Relaxed structures from a DFT study of 2,2,6,6-tetramethyl-3,5-heptanedione (enol) adsorbed on amorphous Si3N4 with 4.3 NH2 and 4.3 NH per nm²

They can include metastable forms and reference structures, such as a clean host or a free molecule. Learned potentials proposed many of the starting structures, and made any amorphous part.

A slab (C11H76N92O2Si62), relaxed in r2SCAN+rVV10 with the first 78 atoms held:
243
Lattice="14.8504 0 0 -0.2059 15.6823 0 0 0 33" pbc="T T F"
H 13.02 4.703 5
H 5.492 12.544 5
H 11.577 2.737 5.169
H 2.224 5.796 5.18
H 4.048 10.578 5.169
H 9.546 13.637 5.18
H 4.895 0.087 5.398
H 6.408 2.757 5.417
H 12.217 7.928 5.398
H 13.73 10.598 5.417
H 0.223 4.558 5.589
H 7.545 12.399 5.589
H 4.157 3.87 5.727
H 11.479 11.711 5.727
H 0.017 7.137 5.786
H 7.34 14.978 5.786
Si 12.192 3.86 5.898
Si 4.664 11.701 5.898
H 9.923 7.277 6.009
H 2.395 15.118 6.009
H 13.265 0.943 6.179
H 5.737 8.784 6.179
N 12.342 7.451 6.282
N 4.814 15.292 6.282
H 1.965 1.413 6.474
N 8.97 2.868 6.483
N 0.587 4.529 6.536
Si 2.178 5.07 6.478
H 9.287 9.254 6.474
N 1.441 10.709 6.483
N 7.909 12.37 6.536
Si 9.501 12.911 6.478
N 3.631 4.099 6.553
H 8.647 6.42 6.608
H 5.314 6.986 6.606
N 10.953 11.94 6.553
H 1.118 14.262 6.608
H 12.636 14.827 6.606
Si 7.124 2.7 6.714
N 10.98 4.927 6.706
Si 14.446 10.541 6.714
N 3.452 12.768 6.706
N 5.484 6.014 6.828
N 12.807 13.855 6.828
Si 10.975 6.671 6.867
Si 13.918 7.426 6.882
Si 3.447 14.512 6.867
Si 6.389 15.267 6.882
N 8.33 5.551 7.019
N 0.802 13.392 7.019
N 13.073 3.293 7.276
N 5.545 11.134 7.276
N 2.119 1.667 7.433
Si 9.514 4.366 7.401
N 9.441 9.508 7.433
Si 1.986 12.207 7.401
N 6.909 1.189 7.522
Si 13.011 1.568 7.501
N 14.232 9.03 7.522
Si 5.483 9.409 7.501
Si 4.238 5.205 7.707
Si 11.56 13.046 7.707
Si 14.318 4.451 7.774
Si 6.811 5.541 7.783
N 2.79 6.118 7.84
Si 6.79 12.292 7.774
Si 14.133 13.382 7.783
N 10.112 13.959 7.84
Si 9.845 1.893 7.914
N 6.641 3.792 7.904
Si 2.317 9.735 7.914
N 13.963 11.633 7.904
N 11.346 1.037 7.985
N 3.818 8.878 7.985
N 14.023 6.166 8.137
N 6.495 14.007 8.137
N 10.729 7.092 8.543
N 3.201 14.934 8.543
Si 3.138 1.026 8.628
N 14.387 1.167 8.561
Si 0.962 2.193 8.616
Si 10.461 8.868 8.628
N 6.86 9.011 8.56
Si 8.285 10.035 8.617
N 9.86 3.391 8.789
Si 2.902 7.545 8.838
N 2.331 11.232 8.786
Si 10.224 15.386 8.839
N 9.028 0.71 8.892
N 1.5 8.551 8.892
N 4.623 1.684 8.996
Si 5.541 3.097 9.037
N 0.449 3.79 8.995
N 11.946 9.525 9
Si 12.866 10.937 9.041
N 7.769 11.633 8.998
Si 7.382 1.085 9.216
Si 14.705 8.927 9.217
N 4.677 4.535 9.343
N 6.419 6.389 9.314
N 12 12.376 9.345
N 13.743 14.225 9.317
N 2.147 1.863 9.81
Si 13.798 6.345 9.823
N 9.472 9.71 9.807
Si 6.272 14.184 9.822
Si 14.511 0.031 9.896
Si 6.986 7.875 9.898
N 6.782 2.481 10.097
Si 11.022 6.26 10.101
N 14.115 10.327 10.096
Si 3.498 14.099 10.097
N 6.359 0.111 10.254
N 12.508 5.325 10.269
N 13.68 7.954 10.255
N 4.983 13.165 10.267
Si 2.656 11.253 10.446
Si 10.184 3.418 10.451
Si 5.72 5.372 10.509
N 3.519 7.364 10.456
Si 13.044 13.209 10.514
N 10.839 15.21 10.46
Si 4.93 1.016 10.613
Si 0.705 4.34 10.618
N 0.393 5.975 10.591
N 8.429 7.311 10.613
Si 12.248 8.855 10.617
Si 8.026 12.184 10.622
N 7.718 13.82 10.592
N 0.895 15.151 10.619
N 2.427 12.934 10.749
N 11.709 2.663 10.834
N 9.954 5.095 10.76
N 4.183 10.493 10.813
N 11.074 7.673 11.143
N 3.551 15.512 11.137
N 2.308 4.328 11.24
N 9.63 12.171 11.242
N 13.687 0.745 11.265
Si 11.936 0.947 11.274
Si 2.69 2.662 11.264
N 6.164 8.588 11.267
Si 4.411 8.784 11.273
Si 10.012 10.505 11.264
Si 12.739 3.984 11.398
N 7.166 4.756 11.368
Si 8.519 5.786 11.423
Si 5.202 11.814 11.386
N 14.489 12.596 11.382
Si 0.997 13.622 11.42
N 9.082 2.657 11.518
Si 7.444 3.074 11.539
Si 3.104 5.921 11.541
H 0.531 6.462 11.47
N 1.56 10.498 11.52
Si -0.08 10.909 11.545
Si 10.426 13.763 11.544
H 7.855 14.308 11.47
N 4.336 2.33 11.589
N 14.401 3.462 11.578
N 11.662 10.179 11.586
N 6.868 11.315 11.586
Si 2.148 0.116 11.835
Si 9.462 7.961 11.84
N 4.755 5.657 11.898
N 12.077 13.502 11.902
Si 14.693 1.88 12.221
H 9.491 2.056 12.225
Si 7.162 9.729 12.231
H 1.974 9.907 12.234
N 1.619 1.698 12.32
N 8.938 9.545 12.316
H 4.81 2.627 12.435
H 12.119 10.439 12.454
H 5.09 5.183 12.723
H 12.405 13.009 12.721
N 2.139 6.47 12.841
N 9.463 14.311 12.846
N 11.329 0.922 12.907
N 8.993 6.643 12.877
N 3.794 8.761 12.9
N 4.721 12.385 12.938
N 1.496 14.472 12.875
N 6.735 2.515 13.025
N 12.319 4.578 12.958
N 14.071 10.337 13.031
H 3.778 12.747 13
H 11.408 4.996 13.074
H 6.769 1.518 13.203
H 2.164 7.415 13.188
H 14.146 9.342 13.209
H 9.485 15.258 13.191
H 11.577 0.081 13.417
H 11.73 1.702 13.42
H 1.603 5.821 13.392
H 4.038 7.916 13.407
H 4.213 9.528 13.42
H 8.927 13.662 13.398
H 9.551 6.268 13.63
H 2.109 14.09 13.585
H 4.907 11.775 13.724
N 14.045 1.809 13.828
H 7.075 2.997 13.848
H 12.571 4.005 13.751
N 6.484 9.683 13.817
H 14.415 10.828 13.847
H 5.494 14.765 13.787
H 13.875 0.863 14.146
H 6.402 8.755 14.214
H 14.651 2.254 14.507
H 6.949 10.277 14.492
H 6.856 12.761 14.491
H -0.148 13.338 14.498
H 6.853 0.024 14.766
C 5.686 15.184 14.778
H 5.119 0.24 15.004
H 0.911 15.575 15.199
C 6.949 13.159 15.504
C 14.497 13.134 15.552
H 7.875 13.737 15.573
H 14.482 12.058 15.725
H 13.506 13.53 15.791
C 5.766 14.07 15.829
C 4.472 13.26 15.894
H 3.17 15.011 15.934
O 4.532 12.007 15.957
C 3.212 13.935 15.976
H 3.086 11.664 16.114
O 2.088 11.899 16.227
H 7.012 12.325 16.204
C 2.056 13.216 16.185
C 0.663 15.32 16.231
H 14.713 0.006 16.442
C 0.691 13.81 16.455
H 1.553 0.159 16.904
C 5.964 14.687 17.226
H 6.892 15.263 17.241
H 5.142 15.356 17.488
C 0.362 13.502 17.928
H 6.031 13.91 17.991
H 0.357 12.428 18.109
H 14.225 13.902 18.168
H 1.091 13.965 18.596

A slab (C11H76N92O2Si62), relaxed in r2SCAN+rVV10 with the first 78 atoms held:
243
Lattice="14.8504 0 0 -0.2059 15.6823 0 0 0 33" pbc="T T F"
H 13.02 4.703 5
H 5.492 12.544 5
H 11.577 2.737 5.169
H 2.224 5.796 5.18
H 4.048 10.578 5.169
H 9.546 13.637 5.18
H 4.895 0.087 5.398
H 6.408 2.757 5.417
H 12.217 7.928 5.398
H 13.73 10.598 5.417
H 0.223 4.558 5.589
H 7.545 12.399 5.589
H 4.157 3.87 5.727
H 11.479 11.711 5.727
H 0.017 7.137 5.786
H 7.34 14.978 5.786
Si 12.192 3.86 5.898
Si 4.664 11.701 5.898
H 9.923 7.277 6.009
H 2.395 15.118 6.009
H 13.265 0.943 6.179
H 5.737 8.784 6.179
N 12.342 7.451 6.282
N 4.814 15.292 6.282
H 1.965 1.413 6.474
N 8.97 2.868 6.483
N 0.587 4.529 6.536
Si 2.178 5.07 6.478
H 9.287 9.254 6.474
N 1.441 10.709 6.483
N 7.909 12.37 6.536
Si 9.501 12.911 6.478
N 3.631 4.099 6.553
H 8.647 6.42 6.608
H 5.314 6.986 6.606
N 10.953 11.94 6.553
H 1.118 14.262 6.608
H 12.636 14.827 6.606
Si 7.124 2.7 6.714
N 10.98 4.927 6.706
Si 14.446 10.541 6.714
N 3.452 12.768 6.706
N 5.484 6.014 6.828
N 12.807 13.855 6.828
Si 10.975 6.671 6.867
Si 13.918 7.426 6.882
Si 3.447 14.512 6.867
Si 6.389 15.267 6.882
N 8.33 5.551 7.019
N 0.802 13.392 7.019
N 13.073 3.293 7.276
N 5.545 11.134 7.276
N 2.119 1.667 7.433
Si 9.514 4.366 7.401
N 9.441 9.508 7.433
Si 1.986 12.207 7.401
N 6.909 1.189 7.522
Si 13.011 1.568 7.501
N 14.232 9.03 7.522
Si 5.483 9.409 7.501
Si 4.238 5.205 7.707
Si 11.56 13.046 7.707
Si 14.318 4.451 7.774
Si 6.811 5.541 7.783
N 2.79 6.118 7.84
Si 6.79 12.292 7.774
Si 14.133 13.382 7.783
N 10.112 13.959 7.84
Si 9.845 1.893 7.914
N 6.641 3.792 7.904
Si 2.317 9.735 7.914
N 13.963 11.633 7.904
N 11.346 1.037 7.985
N 3.818 8.878 7.985
N 14.023 6.166 8.137
N 6.495 14.007 8.137
N 10.729 7.092 8.543
N 3.201 14.934 8.543
Si 3.138 1.026 8.628
N 14.387 1.164 8.56
Si 0.961 2.191 8.616
Si 10.461 8.867 8.627
N 6.86 9.01 8.56
Si 8.285 10.036 8.616
N 9.862 3.391 8.788
Si 2.902 7.546 8.838
N 2.336 11.233 8.789
Si 10.222 15.387 8.837
N 9.026 0.71 8.889
N 1.5 8.55 8.889
N 4.623 1.684 8.999
Si 5.543 3.096 9.04
N 0.446 3.789 8.997
N 11.946 9.522 8.992
Si 12.863 10.936 9.037
N 7.771 11.633 8.997
Si 7.382 1.086 9.216
Si 14.704 8.925 9.215
N 4.679 4.535 9.344
N 6.421 6.386 9.317
N 11.999 12.375 9.346
N 13.749 14.218 9.318
N 2.148 1.867 9.807
Si 13.798 6.343 9.822
N 9.471 9.708 9.808
Si 6.268 14.186 9.822
Si 14.518 0.025 9.896
Si 6.987 7.874 9.896
N 6.793 2.486 10.093
Si 11.023 6.259 10.101
N 14.11 10.323 10.09
Si 3.491 14.101 10.103
N 6.358 0.114 10.255
N 12.508 5.324 10.271
N 13.681 7.952 10.254
N 4.979 13.167 10.267
Si 10.185 3.417 10.451
Si 5.722 5.369 10.511
N 3.517 7.371 10.459
Si 2.659 11.259 10.452
Si 13.053 13.198 10.515
N 10.832 15.216 10.457
Si 4.924 1.012 10.616
Si 0.704 4.339 10.62
N 0.393 5.974 10.592
N 8.426 7.311 10.619
Si 12.25 8.856 10.611
Si 8.029 12.185 10.619
N 7.715 13.82 10.592
N 0.904 15.147 10.613
N 11.711 2.662 10.834
N 9.954 5.095 10.761
N 4.186 10.507 10.84
N 2.426 12.935 10.766
N 11.076 7.673 11.14
N 3.546 15.513 11.143
N 2.308 4.33 11.239
N 9.633 12.175 11.238
N 13.69 0.743 11.262
Si 11.94 0.945 11.271
Si 2.691 2.663 11.26
N 6.163 8.59 11.265
Si 4.412 8.79 11.274
Si 10.016 10.508 11.26
Si 12.739 3.982 11.398
N 7.165 4.754 11.379
Si 8.52 5.785 11.427
Si 5.211 11.831 11.401
N 14.491 12.582 11.387
Si 0.99 13.622 11.435
N 9.086 2.655 11.519
Si 7.447 3.069 11.54
Si 3.103 5.922 11.54
H 0.526 6.464 11.47
N 1.561 10.484 11.51
Si -0.078 10.896 11.54
Si 10.436 13.766 11.54
H 7.846 14.31 11.469
N 4.341 2.339 11.582
N 14.401 3.462 11.583
N 11.659 10.174 11.58
N 6.875 11.31 11.582
Si 2.141 0.116 11.845
Si 9.468 7.961 11.839
N 4.755 5.663 11.898
N 12.083 13.493 11.889
Si 14.696 1.877 12.222
H 9.498 2.06 12.229
Si 7.169 9.726 12.22
H 1.975 9.899 12.227
N 1.621 1.705 12.316
N 8.944 9.547 12.317
H 12.147 10.48 12.415
H 4.795 2.596 12.452
H 5.082 5.17 12.717
N 2.148 6.467 12.85
H 12.468 13.189 12.772
N 11.339 0.917 12.907
N 9 6.643 12.881
N 3.814 8.754 12.911
N 9.49 14.305 12.859
N 1.455 14.492 12.88
N 6.747 2.497 13.028
N 12.316 4.572 12.961
N 14.062 10.257 12.99
N 4.8 12.432 12.959
H 11.392 4.963 13.074
H 14.102 9.249 13.1
H 3.881 12.831 13.092
H 6.825 1.503 13.214
H 2.159 7.416 13.189
H 9.485 15.257 13.188
H 11.589 0.072 13.41
H 11.756 1.688 13.421
H 1.582 5.824 13.378
H 4.05 7.898 13.402
H 4.252 9.51 13.431
H 8.906 13.665 13.371
H 9.575 6.263 13.618
H 12.566 3.986 13.745
H 5.065 11.858 13.747
H 1.943 14.098 13.669
N 14.054 1.797 13.832
H 7.07 2.998 13.846
N 6.524 9.657 13.831
H 14.39 10.684 13.844
H 11.091 12.008 14.022
H 13.913 0.845 14.15
H 6.412 8.707 14.166
H 14.662 2.252 14.502
H 7.119 10.142 14.493
H 14.462 13.027 14.609
H 3.108 11.032 14.701
H 1.433 9.17 14.826
H 11.402 10.427 14.76
O 13.453 13.082 14.771
C 11.005 11.428 14.941
O 0.983 12.401 14.912
H 9.943 11.334 15.178
H 11.257 14.115 15.376
C 13.197 12.223 15.74
C 3.136 11.064 15.79
C 0.699 11.589 15.823
C 1.445 9.233 15.917
H 3.908 10.375 16.14
H 3.413 12.078 16.087
C 11.734 12.12 16.107
H 2.21 8.544 16.283
H 0.477 8.903 16.297
C 14.206 11.477 16.304
C 11.168 13.536 16.294
C 1.784 10.664 16.37
H 10.11 13.469 16.554
H 13.972 10.778 17.089
H 11.686 14.065 17.096
H 11.843 10.272 17.259
C 11.522 11.308 17.383
H 10.457 11.293 17.623
C 1.821 10.732 17.901
H 12.055 11.74 18.232
H 2.001 11.752 18.246
H 2.632 10.101 18.272
H 0.893 10.379 18.353

A slab (C11H76N92O2Si62), relaxed in r2SCAN+rVV10 with the first 78 atoms held:
243
Lattice="14.8504 0 0 -0.2059 15.6823 0 0 0 33" pbc="T T F"
H 13.02 4.703 5
H 5.492 12.544 5
H 11.577 2.737 5.169
H 2.224 5.796 5.18
H 4.048 10.578 5.169
H 9.546 13.637 5.18
H 4.895 0.087 5.398
H 6.408 2.757 5.417
H 12.217 7.928 5.398
H 13.73 10.598 5.417
H 0.223 4.558 5.589
H 7.545 12.399 5.589
H 4.157 3.87 5.727
H 11.479 11.711 5.727
H 0.017 7.137 5.786
H 7.34 14.978 5.786
Si 12.192 3.86 5.898
Si 4.664 11.701 5.898
H 9.923 7.277 6.009
H 2.395 15.118 6.009
H 13.265 0.943 6.179
H 5.737 8.784 6.179
N 12.342 7.451 6.282
N 4.814 15.292 6.282
H 1.965 1.413 6.474
N 8.97 2.868 6.483
N 0.587 4.529 6.536
Si 2.178 5.07 6.478
H 9.287 9.254 6.474
N 1.441 10.709 6.483
N 7.909 12.37 6.536
Si 9.501 12.911 6.478
N 3.631 4.099 6.553
H 8.647 6.42 6.608
H 5.314 6.986 6.606
N 10.953 11.94 6.553
H 1.118 14.262 6.608
H 12.636 14.827 6.606
Si 7.124 2.7 6.714
N 10.98 4.927 6.706
Si 14.446 10.541 6.714
N 3.452 12.768 6.706
N 5.484 6.014 6.828
N 12.807 13.855 6.828
Si 10.975 6.671 6.867
Si 13.918 7.426 6.882
Si 3.447 14.512 6.867
Si 6.389 15.267 6.882
N 8.33 5.551 7.019
N 0.802 13.392 7.019
N 13.073 3.293 7.276
N 5.545 11.134 7.276
N 2.119 1.667 7.433
Si 9.514 4.366 7.401
N 9.441 9.508 7.433
Si 1.986 12.207 7.401
N 6.909 1.189 7.522
Si 13.011 1.568 7.501
N 14.232 9.03 7.522
Si 5.483 9.409 7.501
Si 4.238 5.205 7.707
Si 11.56 13.046 7.707
Si 14.318 4.451 7.774
Si 6.811 5.541 7.783
N 2.79 6.118 7.84
Si 6.79 12.292 7.774
Si 14.133 13.382 7.783
N 10.112 13.959 7.84
Si 9.845 1.893 7.914
N 6.641 3.792 7.904
Si 2.317 9.735 7.914
N 13.963 11.633 7.904
N 11.346 1.037 7.985
N 3.818 8.878 7.985
N 14.023 6.166 8.137
N 6.495 14.007 8.137
N 10.729 7.092 8.543
N 3.201 14.934 8.543
Si 3.138 1.027 8.628
N 14.388 1.168 8.561
Si 0.963 2.194 8.616
Si 10.461 8.866 8.628
N 6.858 9.012 8.562
Si 8.285 10.035 8.616
N 9.861 3.391 8.787
Si 2.902 7.545 8.839
N 2.335 11.232 8.789
Si 10.224 15.386 8.838
N 9.028 0.709 8.89
N 1.5 8.551 8.892
N 4.623 1.683 8.997
Si 5.543 3.094 9.039
N 0.45 3.792 8.995
N 11.945 9.524 9.001
Si 12.865 10.936 9.04
N 7.775 11.634 8.993
Si 7.382 1.084 9.216
Si 14.704 8.925 9.216
N 4.676 4.532 9.342
N 6.413 6.388 9.315
N 12.001 12.375 9.344
N 13.745 14.226 9.317
N 2.149 1.867 9.808
Si 13.798 6.343 9.823
N 9.471 9.707 9.809
Si 6.271 14.185 9.822
Si 14.514 0.032 9.898
Si 6.982 7.874 9.895
N 6.786 2.48 10.094
Si 11.023 6.256 10.101
N 14.113 10.325 10.094
Si 3.495 14.102 10.1
N 6.358 0.111 10.254
N 12.509 5.323 10.268
N 13.68 7.953 10.256
N 4.98 13.167 10.268
Si 10.184 3.416 10.45
Si 5.72 5.366 10.508
N 3.516 7.371 10.462
Si 2.658 11.259 10.451
Si 13.045 13.21 10.511
N 10.841 15.21 10.458
Si 4.93 1.016 10.614
Si 0.707 4.34 10.618
N 0.394 5.976 10.592
N 8.424 7.308 10.606
Si 12.247 8.852 10.616
Si 8.032 12.185 10.614
N 7.72 13.82 10.588
N 0.898 15.152 10.62
N 11.711 2.662 10.827
N 9.953 5.094 10.758
N 4.183 10.505 10.838
N 2.426 12.937 10.759
N 11.074 7.669 11.142
N 3.549 15.514 11.141
N 2.31 4.33 11.239
N 9.633 12.17 11.24
N 13.689 0.746 11.265
Si 11.938 0.949 11.274
Si 2.694 2.664 11.263
N 6.162 8.588 11.269
Si 4.41 8.788 11.278
Si 10.013 10.503 11.263
Si 12.741 3.979 11.395
N 7.16 4.747 11.369
Si 8.512 5.78 11.417
Si 5.213 11.828 11.396
N 14.487 12.593 11.379
Si 0.992 13.625 11.427
N 9.085 2.655 11.515
Si 7.443 3.06 11.547
Si 3.104 5.922 11.544
H 0.524 6.464 11.471
N 1.558 10.496 11.518
Si -0.08 10.909 11.54
Si 10.428 13.765 11.543
H 7.851 14.309 11.466
N 4.342 2.338 11.585
N 14.405 3.462 11.577
N 11.662 10.174 11.588
N 6.875 11.309 11.57
Si 2.146 0.118 11.842
Si 9.46 7.953 11.833
N 4.756 5.663 11.899
N 12.079 13.503 11.899
Si 14.698 1.88 12.224
H 9.494 2.063 12.229
Si 7.167 9.731 12.218
H 1.971 9.902 12.23
N 1.624 1.703 12.318
N 8.941 9.54 12.317
H 4.808 2.599 12.449
H 12.121 10.44 12.453
H 5.075 5.143 12.705
H 12.41 13.023 12.723
N 11.328 0.929 12.904
N 2.152 6.463 12.858
N 8.986 6.635 12.87
N 3.809 8.756 12.913
N 9.474 14.309 12.852
N 1.472 14.481 12.881
N 6.75 2.47 13.021
N 12.326 4.556 12.961
N 14.071 10.331 13.028
N 4.793 12.429 12.955
H 11.383 4.883 13.113
H 3.885 12.86 13.056
H 6.781 1.466 13.157
H 2.161 7.411 13.197
H 14.155 9.335 13.203
H 9.47 15.262 13.179
H 11.566 0.091 13.424
H 11.716 1.714 13.419
H 1.581 5.819 13.378
H 4.059 7.907 13.411
H 4.228 9.524 13.429
H 8.898 13.669 13.373
H 9.581 6.229 13.576
H 2.039 14.103 13.626
H 12.611 3.971 13.736
H 5.012 11.837 13.744
N 14.058 1.807 13.833
N 6.512 9.704 13.823
H 14.406 10.825 13.846
H 7.13 2.92 13.851
H 13.886 0.86 14.149
H 6.401 8.767 14.191
H 11.851 6.915 14.287
H 14.674 2.246 14.507
H 6.054 6.612 14.482
H 7.096 10.219 14.473
H 5.467 4.112 14.71
H 10.683 8.2 14.677
C 11.523 7.615 15.058
H 9.518 4.358 15.16
O 8.042 4.146 15.279
O 10.387 4.887 15.314
H 12.346 8.304 15.266
C 5.835 6.688 15.551
H 4.762 6.853 15.678
C 5.388 4.241 15.79
H 4.342 4.434 16.037
C 7.72 5.148 15.966
H 6.364 7.555 15.953
H 12.696 5.38 16.102
C 10.023 5.921 16.051
H 5.685 3.298 16.252
C 6.248 5.4 16.282
C 8.709 6.073 16.422
C 11.145 6.884 16.363
C 12.358 6.084 16.861
H 8.418 6.926 17.011
H 13.176 6.772 17.085
H 9.922 8.549 17.057
C 10.733 7.912 17.415
H 11.584 8.558 17.637
H 12.119 5.529 17.77
C 6.059 5.573 17.795
H 5.003 5.748 18.01
H 6.625 6.419 18.187
H 6.37 4.675 18.333
H 10.418 7.434 18.345

A slab (C11H76N92O2Si62), relaxed in r2SCAN+rVV10 with the first 78 atoms held:
243
Lattice="14.8504 0 0 -0.2059 15.6823 0 0 0 33" pbc="T T F"
H 13.02 4.703 5
H 5.492 12.544 5
H 11.577 2.737 5.169
H 2.224 5.796 5.18
H 4.048 10.578 5.169
H 9.546 13.637 5.18
H 4.895 0.087 5.398
H 6.408 2.757 5.417
H 12.217 7.928 5.398
H 13.73 10.598 5.417
H 0.223 4.558 5.589
H 7.545 12.399 5.589
H 4.157 3.87 5.727
H 11.479 11.711 5.727
H 0.017 7.137 5.786
H 7.34 14.978 5.786
Si 12.192 3.86 5.898
Si 4.664 11.701 5.898
H 9.923 7.277 6.009
H 2.395 15.118 6.009
H 13.265 0.943 6.179
H 5.737 8.784 6.179
N 12.342 7.451 6.282
N 4.814 15.292 6.282
H 1.965 1.413 6.474
N 8.97 2.868 6.483
N 0.587 4.529 6.536
Si 2.178 5.07 6.478
H 9.287 9.254 6.474
N 1.441 10.709 6.483
N 7.909 12.37 6.536
Si 9.501 12.911 6.478
N 3.631 4.099 6.553
H 8.647 6.42 6.608
H 5.314 6.986 6.606
N 10.953 11.94 6.553
H 1.118 14.262 6.608
H 12.636 14.827 6.606
Si 7.124 2.7 6.714
N 10.98 4.927 6.706
Si 14.446 10.541 6.714
N 3.452 12.768 6.706
N 5.484 6.014 6.828
N 12.807 13.855 6.828
Si 10.975 6.671 6.867
Si 13.918 7.426 6.882
Si 3.447 14.512 6.867
Si 6.389 15.267 6.882
N 8.33 5.551 7.019
N 0.802 13.392 7.019
N 13.073 3.293 7.276
N 5.545 11.134 7.276
N 2.119 1.667 7.433
Si 9.514 4.366 7.401
N 9.441 9.508 7.433
Si 1.986 12.207 7.401
N 6.909 1.189 7.522
Si 13.011 1.568 7.501
N 14.232 9.03 7.522
Si 5.483 9.409 7.501
Si 4.238 5.205 7.707
Si 11.56 13.046 7.707
Si 14.318 4.451 7.774
Si 6.811 5.541 7.783
N 2.79 6.118 7.84
Si 6.79 12.292 7.774
Si 14.133 13.382 7.783
N 10.112 13.959 7.84
Si 9.845 1.893 7.914
N 6.641 3.792 7.904
Si 2.317 9.735 7.914
N 13.963 11.633 7.904
N 11.346 1.037 7.985
N 3.818 8.878 7.985
N 14.023 6.166 8.137
N 6.495 14.007 8.137
N 10.729 7.092 8.543
N 3.201 14.934 8.543
Si 3.139 1.026 8.628
N 14.388 1.167 8.56
Si 0.962 2.193 8.616
Si 10.46 8.868 8.627
N 6.86 9.007 8.561
Si 8.284 10.034 8.615
N 9.859 3.392 8.787
Si 2.903 7.546 8.837
N 2.336 11.233 8.787
Si 10.225 15.386 8.838
N 9.029 0.71 8.893
N 1.501 8.55 8.891
N 4.622 1.686 8.999
Si 5.543 3.096 9.04
N 0.445 3.789 8.999
N 11.947 9.521 8.993
Si 12.864 10.935 9.037
N 7.769 11.63 8.995
Si 7.382 1.084 9.216
Si 14.705 8.925 9.214
N 4.679 4.536 9.344
N 6.426 6.385 9.318
N 12 12.373 9.34
N 13.738 14.226 9.319
N 2.147 1.866 9.808
Si 13.797 6.344 9.824
N 9.47 9.707 9.807
Si 6.27 14.184 9.824
Si 14.512 0.031 9.897
Si 6.991 7.873 9.899
N 6.791 2.484 10.094
Si 11.021 6.262 10.104
N 14.117 10.325 10.085
Si 3.495 14.101 10.101
N 6.355 0.113 10.252
N 12.508 5.326 10.276
N 13.681 7.954 10.256
N 4.979 13.166 10.269
Si 10.182 3.417 10.448
Si 2.662 11.26 10.448
Si 5.724 5.37 10.512
N 3.52 7.37 10.457
Si 13.036 13.208 10.513
N 10.844 15.211 10.458
Si 4.926 1.014 10.615
Si 0.702 4.34 10.623
N 0.391 5.975 10.594
N 8.431 7.311 10.625
Si 12.248 8.856 10.612
Si 8.025 12.184 10.617
N 7.713 13.817 10.592
N 0.895 15.15 10.619
N 11.709 2.659 10.819
N 9.955 5.094 10.764
N 4.187 10.504 10.829
N 2.424 12.938 10.758
N 11.079 7.673 11.146
N 3.546 15.514 11.141
N 2.307 4.33 11.241
N 9.63 12.173 11.231
N 13.688 0.748 11.264
Si 11.938 0.948 11.269
Si 2.692 2.664 11.26
N 6.165 8.588 11.267
Si 4.415 8.79 11.273
Si 10.014 10.509 11.258
Si 12.734 3.976 11.394
N 7.165 4.753 11.381
Si 8.52 5.785 11.432
Si 5.213 11.824 11.398
N 14.484 12.591 11.379
Si 0.988 13.623 11.425
N 9.086 2.657 11.52
Si 7.446 3.068 11.542
Si 3.105 5.924 11.539
H 0.532 6.467 11.47
N 1.563 10.502 11.516
Si -0.077 10.906 11.531
Si 10.419 13.764 11.535
H 7.858 14.288 11.482
N 4.34 2.338 11.584
N 14.398 3.465 11.589
N 11.666 10.188 11.568
N 6.874 11.305 11.58
Si 2.143 0.117 11.84
N 4.755 5.662 11.899
Si 9.472 7.96 11.853
N 12.067 13.493 11.906
Si 14.696 1.877 12.226
H 9.492 2.044 12.219
Si 7.173 9.725 12.225
H 1.966 9.893 12.218
N 1.621 1.703 12.317
N 8.949 9.548 12.318
H 12.12 10.465 12.432
H 4.797 2.595 12.452
H 5.084 5.173 12.719
H 12.329 12.89 12.677
N 2.14 6.477 12.839
N 9.422 14.339 12.806
N 11.339 0.935 12.906
N 8.996 6.64 12.886
N 3.811 8.763 12.907
N 1.468 14.481 12.88
N 6.748 2.491 13.028
N 12.288 4.531 12.965
N 14.068 10.293 12.989
N 4.784 12.409 12.959
H 11.341 4.862 13.089
H 14.072 9.287 13.106
H 3.86 12.798 13.078
H 6.843 1.499 13.214
H 2.176 7.422 13.187
H 9.55 15.268 13.178
H 11.623 0.114 13.43
H 11.713 1.737 13.404
H 1.605 5.831 13.394
H 4.07 7.922 13.413
H 4.217 9.541 13.419
H 9.087 13.668 13.48
H 9.558 6.268 13.637
H 2.041 14.1 13.62
H 12.577 3.945 13.738
H 5.051 11.836 13.748
N 14.067 1.786 13.841
H 7.063 2.998 13.845
H 13.152 7.168 13.77
N 6.533 9.656 13.836
H 14.396 10.714 13.848
H 13.871 0.835 14.129
H 6.406 8.707 14.166
H 13.977 13.085 14.271
H 11.087 9.93 14.384
H 14.711 2.181 14.516
H 7.141 10.127 14.497
H 14.597 7.845 14.583
O 11.345 8.966 14.578
O 11.283 11.466 14.612
H 11.593 13.96 14.575
C 13.721 7.2 14.701
H 14.072 6.184 14.895
H 11.104 6.591 15.185
C 14.064 13.027 15.358
C 12.275 9.025 15.508
C 12.152 11.46 15.515
H -0.074 12.237 15.612
C 11.748 13.925 15.652
H 14.486 13.976 15.699
C 12.851 7.676 15.881
C 12.682 10.232 16.025
C 12.7 12.793 16.034
H 12.161 14.88 15.986
C 11.7 6.682 16.091
H 10.769 13.792 16.118
H 12.11 5.7 16.335
H 13.434 10.249 16.797
H 11.048 7 16.907
H 14.579 8.386 17.008
C 13.706 7.744 17.144
H 14.069 6.744 17.385
C 12.879 12.768 17.555
H 13.644 12.059 17.873
H 13.189 13.758 17.897
H 13.134 8.112 17.998
H 11.945 12.512 18.061
